Relaxed point defects in SnO (Pmn21)

Each is one defect in a periodic cell, named by the atoms that it adds and removes. Nearby atoms may have rearranged, and its site needn't be the most stable one. Unless it was free, the lattice is the bulk crystal's, which may come from another functional.

Na in place of one Sn atom (NaO24Sn23, charge -1), relaxed in r2SCAN+rVV10:
48
Lattice="0 5.7569 -8.0022 0 5.7569 8.0022 9.9098 0 0" pbc="T T T"
Sn 1.636 4.426 -6.062
Sn 4.963 4.419 -6.088
Sn 8.29 4.437 -6.066
O 8.269 6.37 -5.153
O 4.961 6.32 -5.142
O 1.652 6.358 -5.146
Sn 0.007 7.082 -4.011
Sn 3.309 7.067 -4.03
Sn 6.61 7.068 -4.03
O 0.002 5.17 -3.1
O 3.307 5.17 -3.071
O 6.622 5.169 -3.074
Sn 1.649 4.444 -1.961
Sn 4.964 4.44 -1.958
Sn 8.273 4.439 -1.96
O 1.646 6.352 -1.05
O 4.958 6.341 -1.031
O 8.267 6.346 -1.048
Na 0.007 1.29 -0.236
Sn 3.296 1.331 -0.086
Sn 6.62 1.336 -0.096
Sn 0.001 7.06 0.101
Sn 3.299 7.08 0.082
Sn 6.615 7.079 0.084
O 0.013 10.837 0.834
O 3.298 10.905 0.791
O 6.622 10.911 0.787
O 0 5.122 0.976
O 3.285 5.167 0.987
O 6.623 5.167 0.99
Sn 1.658 4.456 2.148
Sn 4.953 4.465 2.131
Sn 8.25 4.46 2.153
O 4.951 6.423 2.911
O 1.627 6.391 2.989
O 8.274 6.398 2.982
Sn 3.302 7.074 4.135
Sn 6.598 7.076 4.129
Sn 9.904 7.097 4.176
O 3.342 5.029 4.754
O 6.565 5.034 4.754
O 9.909 5.105 4.91
Sn 4.952 4.384 5.974
Sn 1.683 4.475 6.067
Sn 8.223 4.472 6.058
O 1.848 6.46 6.608
O 8.079 6.452 6.617
O 4.955 6.373 6.758

Na in place of one Sn atom (NaO24Sn23, charge +1), loosely relaxed in r2SCAN+rVV10:
48
Lattice="0 5.7569 -8.0022 0 5.7569 8.0022 9.9098 0 0" pbc="T T T"
O 6.562 5.212 -7.087
Sn 8.441 4.654 -6.432
Sn 1.753 4.352 -5.886
Sn 5.112 4.389 -5.804
O 8.406 6.414 -5.316
O 1.745 6.347 -5.14
O 4.995 6.39 -5.075
Sn 6.723 7.109 -4.064
Sn 0.079 7.079 -4.037
Sn 3.358 7.065 -3.916
O 0.054 5.143 -3.171
O 6.694 5.157 -3.198
O 3.332 5.086 -3.126
Sn 1.506 9.962 -2.091
Sn 1.674 4.416 -1.98
Sn 5.034 4.431 -2.005
Sn 8.307 4.448 -2.033
O 4.978 6.379 -1.179
O 1.676 6.353 -1.147
O 8.276 6.369 -1.145
Na 9.826 1.821 -0.347
Sn 6.503 1.429 0.011
Sn 0.017 7.06 0.003
Sn 3.329 7.072 -0.001
Sn 6.619 7.113 -0.025
Sn 3.23 1.162 0.286
O 0.595 11.007 0.46
O 3.293 5.129 0.852
O 9.891 5.098 0.864
O 6.57 5.2 0.895
O 3.439 10.738 1.058
Sn 1.646 4.432 2.008
Sn 4.934 4.437 2.022
Sn 8.208 4.462 2.028
O 1.594 6.347 2.87
O 4.857 6.348 2.937
O 8.204 6.387 2.906
Sn 3.219 7.095 4.038
Sn 9.861 7.094 4.009
Sn 6.526 7.079 4.062
O 6.481 5.14 4.908
O 9.824 5.2 4.943
O 3.122 5.227 5.031
Sn 4.827 4.464 6.092
Sn 8.142 4.563 6.104
O 8.058 6.462 6.902
O 4.816 6.378 6.982
O 1.436 5.914 7.362
